Relaxed structures: P6222 NbSi2(0001) on P63/mmc AuSn(10-11)

6 cells of NbSi2(0001) on 4 of AuSn(10-11), with [11-20] along [01-1-1]; the film is strained by +0.9% and −2.8% in the plane and +0.6% along its normal. The learned potential PET-MAD placed the film on the substrate, for up to three pairs of terminations. DFT then relaxed up to 6 Å on each side of the interface, with the rest of the substrate held and the rest of the film rigid, and the same atoms of each slab alone.

The interface (32 Au, 36 Nb, 72 Si and 32 Sn atoms), relaxed in r2SCAN+rVV10:
172
Lattice="-6.5014 6.7296 0 -10.8357 -6.7296 0 0 0 38.4" pbc="T T F"
Sn -15.167 1.294 7.431
Sn -10.832 1.294 7.431
Sn -6.498 1.294 7.431
Sn -2.164 1.294 7.431
Au -10.827 -3.554 7.739
Au -6.492 -3.554 7.739
Au -8.659 3.176 7.739
Au -4.325 3.176 7.739
Sn -12.993 -1.921 7.809
Sn -8.659 -1.921 7.809
Sn -4.325 -1.921 7.809
Sn -6.492 4.809 7.809
Au -10.835 -6.159 9.156
Au -13.002 0.571 9.156
Au -8.668 0.571 9.156
Au -4.334 0.571 9.156
Sn -10.833 -3.669 10.537
Sn -6.499 -3.669 10.537
Sn -8.666 3.061 10.537
Sn -4.332 3.061 10.537
Au -13.001 -1.832 10.72
Au -8.667 -1.832 10.72
Au -4.333 -1.832 10.72
Au -6.5 4.897 10.72
Sn -15.168 0.035 10.93
Sn -10.833 0.035 10.93
Sn -6.499 0.035 10.93
Sn -2.165 0.035 10.93
Au -13.003 -4.187 12.305
Au -8.669 -4.187 12.305
Au -10.836 2.542 12.305
Au -6.501 2.542 12.305
Sn -8.645 -1.664 13.638
Sn -13.032 -1.61 13.567
Sn -4.262 -1.639 13.552
Sn -6.507 5.088 13.674
Au -10.856 0.173 13.85
Au -6.482 0.2 13.788
Au -15.182 0.247 13.895
Sn -10.884 -4.766 14.024
Au -2.23 0.213 14.031
Sn -8.702 1.991 14.056
Sn -12.981 2.078 14.139
Sn -4.349 2.134 14.171
Au -10.858 -2.403 15.323
Au -6.321 -2.159 15.341
Au -15.039 -2.12 15.459
Au -8.65 4.33 15.459
Sn -6.796 0.856 16.477
Sn -11.315 0.063 16.557
Sn -15.451 0.86 16.622
Sn -2.684 0.111 16.765
Sn -12.983 -3.201 17.054
Sn -10.879 3.604 17.143
Sn -6.226 4.508 17.272
Sn -8.095 -2.33 17.386
Au -4.461 2.091 17.74
Au -10.4 -3.719 17.81
Au -13.696 -0.761 17.934
Au -9.069 0.253 17.946
Au -12.949 1.923 17.851
Au -5.122 -0.656 18.03
Au -8.288 2.921 17.978
Au -0.411 0.354 18.122
Nb -15.362 1.064 19.927
Nb -10.649 2.155 19.923
Si -3.322 2.655 19.912
Si -11.745 -4.826 19.992
Si -7.026 -3.728 19.962
Si -9.474 -2.972 19.982
Nb -12.156 -2.284 20.04
Si -4.659 -1.998 19.983
Si -14.809 -1.625 19.994
Si -10.172 -0.533 19.992
Nb -2.799 -0.005 20.037
Si -12.618 0.318 20.013
Si -5.585 0.746 20.014
Si -7.95 1.42 19.988
Nb -5.99 3.299 20.033
Si -8.767 4.187 20.003
Nb -7.465 -1.161 20.061
Si -6.383 5.82 20.063
Si -7.802 -4.763 22.146
Nb -5.841 -2.863 22.14
Si -9.592 3.098 22.133
Nb -10.528 -3.986 22.171
Si -13.231 -3.216 22.18
Si -8.552 -2.096 22.202
Si -11.075 -1.388 22.199
Si -3.859 -0.973 22.165
Nb -13.755 -0.614 22.189
Si -6.352 -0.262 22.193
Si -16.467 0.177 22.154
Nb -9.076 0.504 22.171
Si -1.652 0.857 22.167
Si -11.776 1.288 22.153
Nb -4.369 1.624 22.154
Si -7.107 2.401 22.18
Si -4.901 4.222 22.197
Nb -7.624 4.996 22.177
Si -10.269 -5.322 24.396
Nb -12.868 -4.545 24.385
Nb -8.169 -3.424 24.379
Si -10.771 -2.644 24.396
Si -13.524 -1.962 24.399
Si -6.074 -1.527 24.39
Nb -16.121 -1.175 24.382
Si -8.822 -0.835 24.396
Si -1.383 -0.392 24.396
Nb -11.423 -0.049 24.383
Si -4.129 0.284 24.387
Si -14.02 0.728 24.394
Nb -6.729 1.064 24.387
Si -9.329 1.85 24.389
Si -12.069 2.534 24.383
Si -4.637 2.959 24.393
Si -7.381 3.649 24.397
Nb -9.977 4.43 24.375
Si -11.542 -4.98 26.582
Si -6.846 -3.858 26.582
Si -9.497 -2.985 26.582
Nb -12.146 -2.3 26.586
Si -4.801 -1.863 26.582
Si -14.792 -1.615 26.582
Nb -7.451 -1.178 26.586
Si -10.097 -0.494 26.582
Nb -2.756 -0.057 26.586
Si -12.747 0.38 26.582
Si -5.401 0.628 26.582
Nb -15.397 1.065 26.586
Si -8.052 1.502 26.582
Nb -10.702 2.187 26.586
Si -3.356 2.623 26.582
Nb -6.006 3.308 26.586
Si -8.652 3.993 26.582
Si -6.607 5.988 26.582
Nb -10.518 -3.982 28.734
Nb -5.822 -2.86 28.734
Nb -13.769 -0.617 28.734
Nb -9.073 0.505 28.734
Nb -4.378 1.626 28.734
Nb -7.628 4.991 28.734
Si -7.805 -4.733 28.784
Si -13.234 -3.231 28.784
Si -8.538 -2.109 28.784
Si -11.056 -1.368 28.784
Si -3.843 -0.987 28.784
Si -6.36 -0.247 28.784
Si -16.485 0.134 28.784
Si -1.664 0.875 28.784
Si -11.789 1.256 28.784
Si -7.094 2.377 28.784
Si -9.611 3.118 28.784
Si -4.915 4.24 28.784
Nb -12.867 -4.544 30.935
Nb -8.171 -3.422 30.935
Nb -16.117 -1.179 30.935
Nb -11.422 -0.058 30.935
Nb -6.726 1.064 30.935
Nb -9.977 4.429 30.935
Si -10.196 -5.279 30.974
Si -10.839 -2.685 30.98
Si -13.447 -1.915 30.974
Si -6.144 -1.563 30.98
Si -8.751 -0.793 30.974
Si -1.448 -0.442 30.98
Si -4.056 0.329 30.974
Si -14.09 0.68 30.98
Si -9.394 1.801 30.98
Si -12.002 2.572 30.974
Si -4.699 2.923 30.98
Si -7.307 3.693 30.974

The strained slab of P6222 NbSi2(0001) alone (36 Nb and 72 Si atoms), relaxed in r2SCAN+rVV10:
108
Lattice="-6.5014 6.7296 0 -10.8357 -6.7296 0 0 0 24" pbc="T T F"
Si -11.629 -4.973 6.463
Si -6.929 -3.849 6.462
Si -9.472 -3.019 6.463
Si -4.781 -1.899 6.462
Si -14.874 -1.605 6.462
Si -10.183 -0.485 6.463
Si -12.728 0.343 6.462
Si -5.483 0.638 6.462
Si -8.028 1.467 6.463
Si -3.337 2.587 6.462
Si -8.738 4.001 6.463
Si -6.584 5.954 6.463
Nb -12.175 -2.315 6.576
Nb -7.48 -1.191 6.576
Nb -2.784 -0.071 6.576
Nb -15.427 1.053 6.576
Nb -10.731 2.172 6.576
Nb -6.035 3.296 6.575
Si -7.832 -4.759 8.672
Nb -10.552 -3.995 8.685
Si -13.271 -3.231 8.672
Nb -5.856 -2.873 8.686
Si -8.575 -2.109 8.672
Si -11.083 -1.394 8.672
Si -3.88 -0.988 8.672
Nb -13.802 -0.63 8.686
Si -6.387 -0.272 8.672
Si -16.521 0.133 8.672
Nb -9.107 0.492 8.686
Si -1.692 0.849 8.672
Si -11.826 1.255 8.671
Nb -4.411 1.613 8.686
Si -7.13 2.377 8.672
Si -9.638 3.092 8.672
Si -4.942 4.214 8.671
Nb -7.662 4.978 8.686
Si -10.296 -5.337 10.901
Nb -12.898 -4.556 10.889
Nb -8.202 -3.434 10.889
Si -10.805 -2.653 10.901
Si -13.547 -1.972 10.901
Si -6.11 -1.531 10.901
Nb -16.149 -1.191 10.889
Si -8.851 -0.85 10.901
Si -1.414 -0.41 10.901
Nb -11.453 -0.069 10.889
Si -4.156 0.271 10.901
Si -14.056 0.712 10.901
Nb -6.758 1.052 10.889
Si -9.36 1.833 10.901
Si -12.102 2.514 10.901
Si -4.665 2.955 10.901
Si -7.407 3.636 10.901
Nb -10.008 4.417 10.889
Si -11.572 -4.993 13.092
Si -6.877 -3.871 13.092
Si -9.527 -2.998 13.092
Nb -12.177 -2.313 13.096
Si -4.832 -1.876 13.092
Si -14.823 -1.628 13.092
Nb -7.481 -1.191 13.096
Si -10.127 -0.506 13.092
Nb -2.786 -0.069 13.096
Si -12.778 0.367 13.092
Si -5.432 0.615 13.092
Nb -15.427 1.052 13.096
Si -8.082 1.489 13.092
Nb -10.732 2.174 13.096
Si -3.387 2.61 13.092
Nb -6.037 3.295 13.096
Si -8.682 3.98 13.092
Si -6.637 5.975 13.092
Nb -10.548 -3.995 15.244
Nb -5.853 -2.873 15.244
Nb -13.799 -0.63 15.244
Nb -9.103 0.492 15.244
Nb -4.408 1.613 15.244
Nb -7.659 4.978 15.244
Si -7.835 -4.746 15.295
Si -13.264 -3.243 15.294
Si -8.569 -2.122 15.294
Si -11.086 -1.381 15.295
Si -3.873 -1 15.294
Si -6.39 -0.26 15.295
Si -16.515 0.121 15.294
Si -1.695 0.862 15.295
Si -11.819 1.243 15.294
Si -7.124 2.365 15.294
Si -9.641 3.105 15.295
Si -4.946 4.227 15.295
Nb -12.897 -4.557 17.446
Nb -8.202 -3.435 17.446
Nb -16.148 -1.192 17.446
Nb -11.452 -0.071 17.446
Nb -6.757 1.051 17.446
Nb -10.008 4.416 17.446
Si -10.226 -5.292 17.485
Si -10.87 -2.698 17.491
Si -13.477 -1.927 17.485
Si -6.174 -1.576 17.491
Si -8.782 -0.806 17.485
Si -1.478 -0.455 17.491
Si -4.086 0.316 17.485
Si -14.12 0.667 17.491
Si -9.425 1.789 17.491
Si -12.032 2.559 17.485
Si -4.729 2.91 17.491
Si -7.337 3.681 17.485

The interface (32 Au, 36 Nb, 72 Si and 32 Sn atoms), relaxed in r2SCAN+rVV10:
172
Lattice="-6.5014 6.7296 0 -10.8357 -6.7296 0 0 0 38.4" pbc="T T F"
Au -15.172 -1.304 7.261
Au -10.838 -1.304 7.261
Au -6.504 -1.304 7.261
Au -2.169 -1.304 7.261
Sn -15.17 1.193 8.054
Sn -10.836 1.193 8.054
Sn -6.502 1.193 8.054
Sn -2.167 1.193 8.054
Au -10.835 -3.858 8.369
Au -6.501 -3.858 8.369
Au -8.668 2.871 8.369
Au -4.334 2.871 8.369
Sn -13.004 -2.074 8.705
Sn -8.67 -2.074 8.705
Sn -4.336 -2.074 8.705
Sn -6.503 4.655 8.705
Au -10.84 -6.189 9.957
Au -13.007 0.54 9.957
Au -8.672 0.54 9.957
Au -4.338 0.54 9.957
Sn -10.835 -3.682 11.285
Sn -6.5 -3.682 11.285
Sn -8.668 3.048 11.285
Sn -4.333 3.048 11.285
Au -13.003 -1.841 11.503
Au -8.668 -1.841 11.503
Au -4.334 -1.841 11.503
Au -6.501 4.888 11.503
Sn -15.171 0.018 11.735
Sn -10.837 0.018 11.735
Sn -6.503 0.018 11.735
Sn -2.168 0.018 11.735
Au -13.003 -4.187 13.059
Au -8.669 -4.187 13.059
Au -10.836 2.542 13.059
Au -6.501 2.542 13.059
Sn -4.273 -1.543 14.25
Sn -6.501 5.118 14.248
Sn -12.98 -1.59 14.32
Sn -8.643 -1.63 14.32
Au -10.825 0.239 14.627
Au -15.306 0.299 14.628
Au -2.12 0.275 14.636
Au -6.559 0.258 14.679
Sn -10.879 -4.535 14.947
Sn -8.694 2.047 14.903
Sn -4.356 1.923 15.159
Sn -13.053 1.838 15.273
Au -6.356 -2.26 15.881
Au -15.169 -2.226 15.958
Au -8.616 4.551 16.006
Au -10.688 -2.099 16.227
Sn -15.836 0.226 17.359
Sn -10.813 0.422 17.52
Sn -2.221 0.469 17.464
Sn -7.209 0.132 17.617
Sn -8.352 -2.906 17.717
Sn -13.098 -2.063 17.668
Sn -6.475 4.15 17.659
Sn -4.279 -2.314 17.798
Au -11.042 -4.292 18.05
Au -4.793 1.433 18.025
Au -8.839 2.38 18.109
Au -13.425 1.267 18.153
Si -12.045 -5.289 20.148
Si -10.534 -0.822 20.113
Nb -3.218 -0.348 20.139
Nb -11.125 1.895 20.112
Si -3.707 2.339 20.149
Si -7.01 5.669 20.096
Si -7.358 -4.051 20.169
Si -9.88 -3.3 20.164
Si -5.302 -2.159 20.179
Si -15.241 -1.888 20.175
Nb -7.885 -1.466 20.234
Si -13.002 -0.111 20.187
Si -5.859 0.319 20.153
Nb -15.825 0.761 20.191
Si -8.326 1.104 20.222
Nb -6.418 2.964 20.18
Si -9.188 3.81 20.205
Nb -12.539 -2.669 20.298
Si -8.224 -5.072 22.346
Si -4.252 -1.282 22.341
Si -16.904 -0.177 22.339
Si -2.109 0.533 22.346
Si -12.21 0.962 22.324
Si -10.035 2.785 22.329
Si -5.327 3.92 22.338
Nb -10.947 -4.308 22.372
Si -13.659 -3.538 22.394
Nb -6.252 -3.179 22.374
Si -8.959 -2.406 22.377
Si -11.461 -1.686 22.381
Nb -14.18 -0.931 22.381
Si -6.786 -0.575 22.382
Nb -9.499 0.2 22.352
Nb -4.799 1.314 22.363
Si -7.51 2.093 22.369
Nb -8.041 4.677 22.358
Si -10.687 -5.645 24.578
Nb -8.589 -3.735 24.575
Si -11.19 -2.961 24.585
Si -13.941 -2.278 24.591
Si -6.495 -1.832 24.587
Si -9.247 -1.15 24.58
Si -1.798 -0.713 24.578
Nb -11.842 -0.366 24.576
Si -4.551 -0.032 24.577
Si -14.44 0.416 24.582
Nb -7.149 0.755 24.577
Si -9.75 1.533 24.577
Nb -2.453 1.862 24.577
Si -12.496 2.208 24.581
Si -5.054 2.651 24.579
Si -7.804 3.341 24.582
Nb -10.402 4.113 24.56
Nb -5.704 5.233 24.568
Si -11.962 -5.295 26.771
Si -7.267 -4.174 26.771
Si -9.917 -3.3 26.771
Nb -12.567 -2.615 26.775
Si -5.222 -2.179 26.771
Si -15.213 -1.931 26.771
Nb -7.872 -1.494 26.775
Si -10.517 -0.809 26.771
Nb -3.176 -0.372 26.775
Si -13.168 0.065 26.771
Si -5.822 0.313 26.771
Nb -15.818 0.75 26.775
Si -8.472 1.186 26.771
Nb -11.122 1.871 26.775
Si -3.777 2.308 26.771
Nb -6.427 2.993 26.775
Si -9.073 3.677 26.771
Si -7.028 5.673 26.771
Nb -10.938 -4.297 28.923
Nb -6.243 -3.176 28.923
Nb -14.189 -0.932 28.923
Nb -9.494 0.189 28.923
Nb -4.798 1.311 28.923
Nb -8.049 4.676 28.923
Si -8.225 -5.048 28.974
Si -13.654 -3.546 28.973
Si -8.959 -2.424 28.973
Si -11.476 -1.684 28.974
Si -4.263 -1.303 28.973
Si -6.78 -0.562 28.974
Si -16.905 -0.181 28.973
Si -2.085 0.56 28.974
Si -12.21 0.94 28.973
Si -7.514 2.062 28.973
Si -10.031 2.803 28.974
Si -5.336 3.924 28.974
Nb -8.592 -3.738 31.125
Nb -11.842 -0.373 31.125
Nb -7.147 0.749 31.125
Nb -2.451 1.87 31.125
Nb -10.398 4.113 31.125
Nb -5.702 5.235 31.125
Si -10.617 -5.595 31.164
Si -11.26 -3 31.169
Si -13.867 -2.23 31.164
Si -6.564 -1.879 31.169
Si -9.172 -1.108 31.164
Si -1.869 -0.757 31.169
Si -4.476 0.013 31.164
Si -14.51 0.364 31.169
Si -9.815 1.486 31.169
Si -12.423 2.256 31.164
Si -5.12 2.608 31.169
Si -7.727 3.378 31.164
